Relaxed structures: FrNa2SbS4

In FrNa2SbS4, one Sb atom in 4 was replaced by Si, P or Sn. All runs used one cell of 32 atoms, in which the atoms and the lattice relaxed.

FrNa2SbS4 (I-42m), relaxed in r2SCAN+rVV10:
{"group": "I-42m", "cell": {"a": 7.339, "c": 8.926}, "sites": [["Fr", "2a", 0, 0, 0], ["Na", "4d", 0, 0.5, 0.25], ["S", "8i", 0.1859, 0.1859, 0.6488], ["Sb", "2b", 0, 0, 0.5]]}

Si substituting for Sb in FrNa2SbS4 (I-42m), 1 in 4, spin-polarized, relaxed in r2SCAN:
{"group": "I-4m2", "cell": {"a": 10.326, "c": 18.252}, "sites": [["Fr", "4e", 0, 0, 0.2505], ["Fr", "4f", 0, 0.5, 0.5031], ["Na", "16j", 0.2466, 0.2472, 0.8774], ["S", "8i", 0, 0.1665, 0.9316], ["S", "8i", 0, 0.1859, 0.4264], ["S", "8i", 0, 0.3148, 0.6758], ["S", "8i", 0, 0.3153, 0.1755], ["Sb", "2b", 0, 0, 0.5], ["Sb", "2c", 0, 0.5, 0.25], ["Sb", "2d", 0, 0.5, 0.75], ["Si", "2a", 0, 0, 0]]}

Si substituting for Sb in FrNa2SbS4 (I-42m), 1 in 4, spin-polarized, relaxed in PBEsol:
{"group": "I-4m2", "cell": {"a": 10.274, "c": 17.879}, "sites": [["Fr", "4e", 0, 0, 0.2502], ["Fr", "4f", 0, 0.5, 0.5027], ["Na", "16j", 0.2463, 0.2477, 0.8775], ["S", "8i", 0, 0.1685, 0.9309], ["S", "8i", 0, 0.1879, 0.4253], ["S", "8i", 0, 0.3126, 0.6749], ["S", "8i", 0, 0.3133, 0.1743], ["Sb", "2b", 0, 0, 0.5], ["Sb", "2c", 0, 0.5, 0.25], ["Sb", "2d", 0, 0.5, 0.75], ["Si", "2a", 0, 0, 0]]}

Si substituting for Sb in FrNa2SbS4 (I-42m), 1 in 4, spin-polarized, relaxed in r2SCAN+rVV10:
{"group": "I-4m2", "cell": {"a": 10.278, "c": 17.928}, "sites": [["Fr", "4e", 0, 0, 0.2502], ["Fr", "4f", 0, 0.5, 0.503], ["Na", "16j", 0.2465, 0.2476, 0.8775], ["S", "8i", 0, 0.1683, 0.9313], ["S", "8i", 0, 0.1872, 0.4257], ["S", "8i", 0, 0.3133, 0.6753], ["S", "8i", 0, 0.314, 0.1747], ["Sb", "2b", 0, 0, 0.5], ["Sb", "2c", 0, 0.5, 0.25], ["Sb", "2d", 0, 0.5, 0.75], ["Si", "2a", 0, 0, 0]]}

P substituting for Sb in FrNa2SbS4 (I-42m), 1 in 4, relaxed in r2SCAN:
{"group": "I-4m2", "cell": {"a": 10.348, "c": 18.062}, "sites": [["Fr", "4e", 0, 0, 0.2485], ["Fr", "4f", 0, 0.5, 0.5006], ["Na", "16j", 0.2461, 0.2463, 0.121], ["P", "2a", 0, 0, 0], ["S", "8i", 0, 0.1649, 0.9361], ["S", "8i", 0, 0.1855, 0.4258], ["S", "8i", 0, 0.3152, 0.1751], ["S", "8i", 0, 0.3153, 0.6749], ["Sb", "2b", 0, 0, 0.5], ["Sb", "2c", 0, 0.5, 0.25], ["Sb", "2d", 0, 0.5, 0.75]]}

P substituting for Sb in FrNa2SbS4 (I-42m), 1 in 4, relaxed in PBEsol:
{"group": "I-4m2", "cell": {"a": 10.29, "c": 17.729}, "sites": [["Fr", "4e", 0, 0, 0.2485], ["Fr", "4f", 0, 0.5, 0.5004], ["Na", "16j", 0.246, 0.2464, 0.8788], ["P", "2a", 0, 0, 0], ["S", "8i", 0, 0.1664, 0.9352], ["S", "8i", 0, 0.1875, 0.4247], ["S", "8i", 0, 0.3132, 0.674], ["S", "8i", 0, 0.3133, 0.1741], ["Sb", "2b", 0, 0, 0.5], ["Sb", "2c", 0, 0.5, 0.25], ["Sb", "2d", 0, 0.5, 0.75]]}

P substituting for Sb in FrNa2SbS4 (I-42m), 1 in 4, relaxed in r2SCAN+rVV10:
{"group": "I-4m2", "cell": {"a": 10.297, "c": 17.757}, "sites": [["Fr", "4e", 0, 0, 0.2483], ["Fr", "4f", 0, 0.5, 0.5007], ["Na", "16j", 0.2461, 0.2463, 0.879], ["P", "2a", 0, 0, 0], ["S", "8i", 0, 0.1665, 0.9357], ["S", "8i", 0, 0.187, 0.4251], ["S", "8i", 0, 0.3137, 0.6745], ["S", "8i", 0, 0.3138, 0.1746], ["Sb", "2b", 0, 0, 0.5], ["Sb", "2c", 0, 0.5, 0.25], ["Sb", "2d", 0, 0.5, 0.75]]}

Sn substituting for Sb in FrNa2SbS4 (I-42m), 1 in 4, spin-polarized, relaxed in r2SCAN:
{"group": "I-4m2", "cell": {"a": 10.397, "c": 18.338}, "sites": [["Fr", "4e", 0, 0, 0.2515], ["Fr", "4f", 0, 0.5, 0.5038], ["Na", "16j", 0.2494, 0.2499, 0.6261], ["S", "8i", 0, 0.1846, 0.922], ["S", "8i", 0, 0.185, 0.4268], ["S", "8i", 0, 0.3149, 0.677], ["S", "8i", 0, 0.3158, 0.1762], ["Sb", "2b", 0, 0, 0.5], ["Sb", "2c", 0, 0.5, 0.25], ["Sb", "2d", 0, 0.5, 0.75], ["Sn", "2a", 0, 0, 0]]}

Sn substituting for Sb in FrNa2SbS4 (I-42m), 1 in 4, spin-polarized, relaxed in PBEsol:
{"group": "I-4m2", "cell": {"a": 10.34, "c": 17.954}, "sites": [["Fr", "4e", 0, 0, 0.2507], ["Fr", "4f", 0, 0.5, 0.5032], ["Na", "16j", 0.2493, 0.2503, 0.6255], ["S", "8i", 0, 0.1868, 0.4256], ["S", "8i", 0, 0.1871, 0.9214], ["S", "8i", 0, 0.3128, 0.676], ["S", "8i", 0, 0.3141, 0.1749], ["Sb", "2b", 0, 0, 0.5], ["Sb", "2c", 0, 0.5, 0.25], ["Sb", "2d", 0, 0.5, 0.75], ["Sn", "2a", 0, 0, 0]]}

Sn substituting for Sb in FrNa2SbS4 (I-42m), 1 in 4, spin-polarized, relaxed in r2SCAN+rVV10:
{"group": "I-4m2", "cell": {"a": 10.349, "c": 17.992}, "sites": [["Fr", "4e", 0, 0, 0.251], ["Fr", "4f", 0, 0.5, 0.5035], ["Na", "16j", 0.2493, 0.25, 0.6259], ["S", "8i", 0, 0.1864, 0.426], ["S", "8i", 0, 0.1866, 0.9216], ["S", "8i", 0, 0.3134, 0.6764], ["S", "8i", 0, 0.3146, 0.1753], ["Sb", "2b", 0, 0, 0.5], ["Sb", "2c", 0, 0.5, 0.25], ["Sb", "2d", 0, 0.5, 0.75], ["Sn", "2a", 0, 0, 0]]}
